Relaxed crystal structures

Ti3CdH (Pm-3m), relaxed in r2SCAN:
{"group": "Pm-3m", "cell": {"a": 4.144}, "sites": [["Ti", "3c", 0, 0.5, 0.5], ["Cd", "1a", 0, 0, 0], ["H", "1b", 0.5, 0.5, 0.5]]}

TiFeH (Pmma), relaxed in r2SCAN:
{"group": "Pmma", "cell": {"a": 4.392, "b": 2.996, "c": 4.451}, "sites": [["Ti", "2f", 0.25, 0.5, 0.7466], ["Fe", "2e", 0.25, 0, 0.2916], ["H", "2a", 0, 0, 0]]}

Ti5Mn7H3 (P3), relaxed in r2SCAN:
{"group": "P3", "cell": {"a": 5.14, "c": 8.069}, "sites": [["Ti", "1a", 0, 0, 0.5], ["Ti", "1b", "1/3", "2/3", 0.0614], ["Ti", "1b", "1/3", "2/3", 0.4167], ["Ti", "1c", "2/3", "1/3", 0.5674], ["Ti", "1c", "2/3", "1/3", 0.9438], ["Mn", "1a", 0, 0, 0.0069], ["Mn", "3d", 0.8303, 0.6578, 0.2405], ["Mn", "3d", 0.1622, 0.3393, 0.7744], ["H", "3d", 0.0603, 0.3791, 0.569]]}

Ti4Mn4H (P4/mmm), relaxed in r2SCAN:
{"group": "P4/mmm", "cell": {"a": 3.027, "c": 12.745}, "sites": [["Ti", "1c", 0.5, 0.5, 0], ["Ti", "2h", 0.5, 0.5, 0.2612], ["Ti", "1d", 0.5, 0.5, 0.5], ["Mn", "2g", 0, 0, 0.1392], ["Mn", "2g", 0, 0, 0.38], ["H", "1a", 0, 0, 0]]}

Ti4Mn4H (P4/mmm), no spin, relaxed in r2SCAN:
{"group": "P4/mmm", "cell": {"a": 2.966, "c": 12.063}, "sites": [["Ti", "1c", 0.5, 0.5, 0], ["Ti", "2h", 0.5, 0.5, 0.2543], ["Ti", "1d", 0.5, 0.5, 0.5], ["Mn", "2g", 0, 0, 0.1345], ["Mn", "2g", 0, 0, 0.3769], ["H", "1a", 0, 0, 0]]}

Ti3Mn3H (Fd-3m), relaxed in r2SCAN:
{"group": "Fd-3m", "origin": 2, "cell": {"a": 11.345}, "sites": [["Ti", "48f", 0.3184, 0.125, 0.125], ["Mn", "32e", 0.2922, 0.2922, 0.2922], ["Mn", "16d", 0.5, 0.5, 0.5], ["H", "16c", 0, 0, 0]]}

Ti2Mn2H (Imma), relaxed in r2SCAN:
{"group": "Imma", "cell": {"a": 7.888, "b": 8.074, "c": 11.325}, "sites": [["Ti", "4e", 0, 0.25, 0.4345], ["Ti", "4e", 0, 0.25, 0.8344], ["Ti", "16j", 0.2024, 0.0529, 0.6218], ["Mn", "4a", 0, 0, 0], ["Mn", "4c", 0.25, 0.25, 0.25], ["Mn", "8h", 0, 0.0842, 0.2094], ["Mn", "8i", 0.1622, 0.25, 0.0474], ["H", "4b", 0, 0, 0.5], ["H", "4d", 0.25, 0.25, 0.75], ["H", "4e", 0, 0.25, 0.616]]}

Ti6Mn7H3 (R32), relaxed in r2SCAN:
{"group": "R32", "cell": {"a": 5.045, "c": 27.22}, "sites": [["Ti", "6c", 0, 0, 0.1618], ["Ti", "6c", 0, 0, 0.351], ["Ti", "6c", 0, 0, 0.4502], ["Mn", "3a", 0, 0, 0], ["Mn", "18f", 0.8378, 0.1633, 0.2606], ["H", "9e", 0.2653, 0, 0.5]]}

Ti6Mn7H2 (C2/m), relaxed in r2SCAN:
{"group": "C2/m", "cell": {"a": 8.738, "b": 4.89, "c": 9.712, "beta": 108.23}, "sites": [["Ti", "4i", 0.1705, 0, 0.5], ["Ti", "4i", 0.3493, 0, 0.0503], ["Ti", "4i", 0.4474, 0, 0.3531], ["Mn", "2a", 0, 0, 0], ["Mn", "4i", 0.1022, 0, 0.7811], ["Mn", "8j", 0.3462, 0.7523, 0.7719], ["H", "4h", 0, 0.2343, 0.5]]}

Ti6Mn7H2 (C2), relaxed in r2SCAN:
{"group": "C2", "cell": {"a": 8.398, "b": 5.092, "c": 9.56, "beta": 105.63}, "sites": [["Ti", "4c", 0.1636, -0.0033, 0.5], ["Ti", "4c", 0.3515, 0, 0.0502], ["Ti", "4c", 0.4575, 0.0017, 0.3535], ["Mn", "2a", 0, 0.0007, 0], ["Mn", "4c", 0.0822, -0.0013, 0.7709], ["Mn", "4c", 0.3309, 0.7511, 0.7769], ["Mn", "4c", 0.3307, 0.2477, 0.7773], ["H", "4c", 0.6322, 0.8634, 0.5015]]}

Ti6Mn7H2 (C2/m), relaxed in PBEsol:
{"group": "C2/m", "cell": {"a": 8.14, "b": 4.717, "c": 9.35, "beta": 106.82}, "sites": [["Ti", "4i", 0.1733, 0, 0.5], ["Ti", "4i", 0.3485, 0, 0.0463], ["Ti", "4i", 0.448, 0, 0.3477], ["Mn", "2a", 0, 0, 0], ["Mn", "4i", 0.0953, 0, 0.7833], ["Mn", "8j", 0.342, 0.7547, 0.7791], ["H", "4h", 0, 0.2449, 0.5]]}
